Relaxed structures from a DFT study of vanadium (V, which isn't a vacancy) on Ni's site in NiAl (Pm-3m)

They can include metastable forms and reference structures, such as a clean host or a free molecule. Learned potentials proposed many of the starting structures, and made any amorphous part.

A periodic cell (Al64Ni63V, net moment 2.3 μB), relaxed in PBEsol:
128
Lattice="11.4477 0 0 0 11.4477 0 0 0 11.4477" pbc="T T T"
V 0 0 0
Ni 2.833 0 0
Ni 5.724 0 0
Ni 8.614 0 0
Ni 0 2.833 0
Ni 2.878 2.878 0
Ni 5.724 2.873 0
Ni 8.57 2.878 0
Ni 0 5.724 0
Ni 2.873 5.724 0
Ni 5.724 5.724 0
Ni 8.575 5.724 0
Ni 0 8.614 0
Ni 2.878 8.57 0
Ni 5.724 8.575 0
Ni 8.57 8.57 0
Al 4.301 1.432 1.432
Al 7.147 1.432 1.432
Al 1.432 4.301 1.432
Al 4.296 4.296 1.435
Al 7.151 4.296 1.435
Al 10.016 4.301 1.432
Al 1.432 7.147 1.432
Al 10.016 7.147 1.432
Al 4.296 7.151 1.435
Al 7.151 7.151 1.435
Al 4.301 10.016 1.432
Al 7.147 10.016 1.432
Al 1.475 1.475 1.475
Al 9.973 1.475 1.475
Al 1.475 9.973 1.475
Al 9.973 9.973 1.475
Ni 0 0 2.833
Ni 2.878 0 2.878
Ni 5.724 0 2.873
Ni 8.57 0 2.878
Ni 0 2.878 2.878
Ni 2.874 2.874 2.874
Ni 5.724 2.864 2.864
Ni 8.573 2.874 2.874
Ni 0 5.724 2.873
Ni 2.864 5.724 2.864
Ni 5.724 5.724 2.867
Ni 8.583 5.724 2.864
Ni 0 8.57 2.878
Ni 2.874 8.573 2.874
Ni 5.724 8.583 2.864
Ni 8.573 8.573 2.874
Al 1.432 1.432 4.301
Al 4.296 1.435 4.296
Al 7.151 1.435 4.296
Al 10.016 1.432 4.301
Al 1.435 4.296 4.296
Al 4.296 4.296 4.296
Al 7.151 4.296 4.296
Al 10.013 4.296 4.296
Al 1.435 7.151 4.296
Al 4.296 7.151 4.296
Al 7.151 7.151 4.296
Al 10.013 7.151 4.296
Al 1.432 10.016 4.301
Al 4.296 10.013 4.296
Al 7.151 10.013 4.296
Al 10.016 10.016 4.301
Ni 0 0 5.724
Ni 2.873 0 5.724
Ni 5.724 0 5.724
Ni 8.575 0 5.724
Ni 0 2.873 5.724
Ni 2.864 2.864 5.724
Ni 5.724 2.867 5.724
Ni 8.583 2.864 5.724
Ni 0 5.724 5.724
Ni 2.867 5.724 5.724
Ni 5.724 5.724 5.724
Ni 8.581 5.724 5.724
Ni 0 8.575 5.724
Ni 2.864 8.583 5.724
Ni 5.724 8.581 5.724
Ni 8.583 8.583 5.724
Al 1.432 1.432 7.147
Al 10.016 1.432 7.147
Al 1.432 10.016 7.147
Al 10.016 10.016 7.147
Al 4.296 1.435 7.151
Al 7.151 1.435 7.151
Al 1.435 4.296 7.151
Al 4.296 4.296 7.151
Al 7.151 4.296 7.151
Al 10.013 4.296 7.151
Al 1.435 7.151 7.151
Al 4.296 7.151 7.151
Al 7.151 7.151 7.151
Al 10.013 7.151 7.151
Al 4.296 10.013 7.151
Al 7.151 10.013 7.151
Ni 0 0 8.614
Ni 2.878 0 8.57
Ni 5.724 0 8.575
Ni 8.57 0 8.57
Ni 0 2.878 8.57
Ni 2.874 2.874 8.573
Ni 5.724 2.864 8.583
Ni 8.573 2.874 8.573
Ni 0 5.724 8.575
Ni 2.864 5.724 8.583
Ni 5.724 5.724 8.581
Ni 8.583 5.724 8.583
Ni 0 8.57 8.57
Ni 2.874 8.573 8.573
Ni 5.724 8.583 8.583
Ni 8.573 8.573 8.573
Al 4.301 1.432 10.016
Al 7.147 1.432 10.016
Al 1.475 1.475 9.973
Al 9.973 1.475 9.973
Al 1.432 4.301 10.016
Al 4.296 4.296 10.013
Al 7.151 4.296 10.013
Al 10.016 4.301 10.016
Al 1.432 7.147 10.016
Al 10.016 7.147 10.016
Al 4.296 7.151 10.013
Al 7.151 7.151 10.013
Al 1.475 9.973 9.973
Al 4.301 10.016 10.016
Al 7.147 10.016 10.016
Al 9.973 9.973 9.973

A periodic cell (Al64Ni63V, net moment 2.9 μB), relaxed in r2SCAN:
128
Lattice="11.4544 0 0 0 11.4544 0 0 0 11.4544" pbc="T T T"
V 0 0 0
Ni 2.835 0 0
Ni 5.727 0 0
Ni 8.619 0 0
Ni 0 2.835 0
Ni 2.879 2.879 0
Ni 5.727 2.873 0
Ni 8.576 2.879 0
Ni 0 5.727 0
Ni 2.873 5.727 0
Ni 5.727 5.727 0
Ni 8.582 5.727 0
Ni 0 8.619 0
Ni 2.879 8.576 0
Ni 5.727 8.582 0
Ni 8.576 8.576 0
Al 4.304 1.434 1.434
Al 7.151 1.434 1.434
Al 1.434 4.304 1.434
Al 4.299 4.299 1.435
Al 7.155 4.299 1.435
Al 10.021 4.304 1.434
Al 1.434 7.151 1.434
Al 4.299 7.155 1.435
Al 7.155 7.155 1.435
Al 10.021 7.151 1.434
Al 4.304 10.021 1.434
Al 7.151 10.021 1.434
Al 1.483 1.483 1.483
Al 9.972 1.483 1.483
Al 1.483 9.972 1.483
Al 9.972 9.972 1.483
Ni 0 0 2.835
Ni 2.879 0 2.879
Ni 5.727 0 2.873
Ni 8.576 0 2.879
Ni 0 2.879 2.879
Ni 2.882 2.882 2.882
Ni 5.727 2.868 2.868
Ni 8.573 2.882 2.882
Ni 0 5.727 2.873
Ni 2.868 5.727 2.868
Ni 5.727 5.727 2.866
Ni 8.587 5.727 2.868
Ni 0 8.576 2.879
Ni 2.882 8.573 2.882
Ni 5.727 8.587 2.868
Ni 8.573 8.573 2.882
Al 1.434 1.434 4.304
Al 4.299 1.435 4.299
Al 7.155 1.435 4.299
Al 10.021 1.434 4.304
Al 1.435 4.299 4.299
Al 4.301 4.301 4.301
Al 7.154 4.301 4.301
Al 10.02 4.299 4.299
Al 1.435 7.155 4.299
Al 4.301 7.154 4.301
Al 7.154 7.154 4.301
Al 10.02 7.155 4.299
Al 1.434 10.021 4.304
Al 4.299 10.02 4.299
Al 7.155 10.02 4.299
Al 10.021 10.021 4.304
Ni 0 0 5.727
Ni 2.873 0 5.727
Ni 5.727 0 5.727
Ni 8.582 0 5.727
Ni 0 2.873 5.727
Ni 2.868 2.868 5.727
Ni 5.727 2.866 5.727
Ni 8.587 2.868 5.727
Ni 0 5.727 5.727
Ni 2.866 5.727 5.727
Ni 5.727 5.727 5.727
Ni 8.588 5.727 5.727
Ni 0 8.582 5.727
Ni 2.868 8.587 5.727
Ni 5.727 8.588 5.727
Ni 8.587 8.587 5.727
Al 1.434 1.434 7.151
Al 4.299 1.435 7.155
Al 7.155 1.435 7.155
Al 10.021 1.434 7.151
Al 1.435 4.299 7.155
Al 4.301 4.301 7.154
Al 7.154 4.301 7.154
Al 10.02 4.299 7.155
Al 1.435 7.155 7.155
Al 4.301 7.154 7.154
Al 7.154 7.154 7.154
Al 10.02 7.155 7.155
Al 1.434 10.021 7.151
Al 4.299 10.02 7.155
Al 7.155 10.02 7.155
Al 10.021 10.021 7.151
Ni 0 0 8.619
Ni 2.879 0 8.576
Ni 5.727 0 8.582
Ni 8.576 0 8.576
Ni 0 2.879 8.576
Ni 2.882 2.882 8.573
Ni 5.727 2.868 8.587
Ni 8.573 2.882 8.573
Ni 0 5.727 8.582
Ni 2.868 5.727 8.587
Ni 5.727 5.727 8.588
Ni 8.587 5.727 8.587
Ni 0 8.576 8.576
Ni 2.882 8.573 8.573
Ni 5.727 8.587 8.587
Ni 8.573 8.573 8.573
Al 4.304 1.434 10.021
Al 7.151 1.434 10.021
Al 1.483 1.483 9.972
Al 9.972 1.483 9.972
Al 1.434 4.304 10.021
Al 4.299 4.299 10.02
Al 7.155 4.299 10.02
Al 10.021 4.304 10.021
Al 1.434 7.151 10.021
Al 4.299 7.155 10.02
Al 7.155 7.155 10.02
Al 10.021 7.151 10.021
Al 1.483 9.972 9.972
Al 4.304 10.021 10.021
Al 7.151 10.021 10.021
Al 9.972 9.972 9.972

A periodic cell (Al64Ni63V, net moment 2.6 μB), relaxed in RPBE:
128
Lattice="11.6656 0 0 0 11.6656 0 0 0 11.6656" pbc="T T T"
V 0 0 0
Ni 2.879 0 0
Ni 5.833 0 0
Ni 8.786 0 0
Ni 0 2.879 0
Ni 2.934 2.934 0
Ni 5.833 2.926 0
Ni 8.731 2.934 0
Ni 0 5.833 0
Ni 2.926 5.833 0
Ni 5.833 5.833 0
Ni 8.74 5.833 0
Ni 2.934 8.731 0
Ni 5.833 8.74 0
Ni 8.731 8.731 0
Ni 0 8.786 0
Al 1.506 1.506 1.506
Al 4.382 1.459 1.459
Al 7.284 1.459 1.459
Al 10.16 1.506 1.506
Al 1.459 4.382 1.459
Al 4.378 4.378 1.462
Al 7.287 4.378 1.462
Al 10.207 4.382 1.459
Al 1.459 7.284 1.459
Al 4.378 7.287 1.462
Al 7.287 7.287 1.462
Al 10.207 7.284 1.459
Al 1.506 10.16 1.506
Al 4.382 10.207 1.459
Al 7.284 10.207 1.459
Al 10.16 10.16 1.506
Ni 0 0 2.879
Ni 2.934 0 2.934
Ni 5.833 0 2.926
Ni 8.731 0 2.934
Ni 0 2.934 2.934
Ni 2.931 2.931 2.931
Ni 5.833 2.919 2.919
Ni 8.735 2.931 2.931
Ni 0 5.833 2.926
Ni 2.919 5.833 2.919
Ni 5.833 5.833 2.921
Ni 8.747 5.833 2.919
Ni 0 8.731 2.934
Ni 2.931 8.735 2.931
Ni 5.833 8.747 2.919
Ni 8.735 8.735 2.931
Al 1.459 1.459 4.382
Al 4.378 1.462 4.378
Al 7.287 1.462 4.378
Al 10.207 1.459 4.382
Al 1.462 4.378 4.378
Al 4.379 4.379 4.379
Al 7.287 4.379 4.379
Al 10.204 4.378 4.378
Al 1.462 7.287 4.378
Al 4.379 7.287 4.379
Al 7.287 7.287 4.379
Al 10.204 7.287 4.378
Al 1.459 10.207 4.382
Al 4.378 10.204 4.378
Al 7.287 10.204 4.378
Al 10.207 10.207 4.382
Ni 0 0 5.833
Ni 2.926 0 5.833
Ni 5.833 0 5.833
Ni 8.74 0 5.833
Ni 0 2.926 5.833
Ni 2.919 2.919 5.833
Ni 5.833 2.921 5.833
Ni 8.747 2.919 5.833
Ni 0 5.833 5.833
Ni 2.921 5.833 5.833
Ni 5.833 5.833 5.833
Ni 8.744 5.833 5.833
Ni 0 8.74 5.833
Ni 2.919 8.747 5.833
Ni 5.833 8.744 5.833
Ni 8.747 8.747 5.833
Al 1.459 1.459 7.284
Al 4.378 1.462 7.287
Al 7.287 1.462 7.287
Al 10.207 1.459 7.284
Al 1.462 4.378 7.287
Al 4.379 4.379 7.287
Al 7.287 4.379 7.287
Al 10.204 4.378 7.287
Al 1.462 7.287 7.287
Al 4.379 7.287 7.287
Al 7.287 7.287 7.287
Al 10.204 7.287 7.287
Al 1.459 10.207 7.284
Al 4.378 10.204 7.287
Al 7.287 10.204 7.287
Al 10.207 10.207 7.284
Ni 2.934 0 8.731
Ni 5.833 0 8.74
Ni 8.731 0 8.731
Ni 0 2.934 8.731
Ni 2.931 2.931 8.735
Ni 5.833 2.919 8.747
Ni 8.735 2.931 8.735
Ni 0 5.833 8.74
Ni 2.919 5.833 8.747
Ni 5.833 5.833 8.744
Ni 8.747 5.833 8.747
Ni 0 8.731 8.731
Ni 2.931 8.735 8.735
Ni 5.833 8.747 8.747
Ni 8.735 8.735 8.735
Ni 0 0 8.786
Al 1.506 1.506 10.16
Al 4.382 1.459 10.207
Al 7.284 1.459 10.207
Al 10.16 1.506 10.16
Al 1.459 4.382 10.207
Al 4.378 4.378 10.204
Al 7.287 4.378 10.204
Al 10.207 4.382 10.207
Al 1.459 7.284 10.207
Al 4.378 7.287 10.204
Al 7.287 7.287 10.204
Al 10.207 7.284 10.207
Al 1.506 10.16 10.16
Al 4.382 10.207 10.207
Al 7.284 10.207 10.207
Al 10.16 10.16 10.16
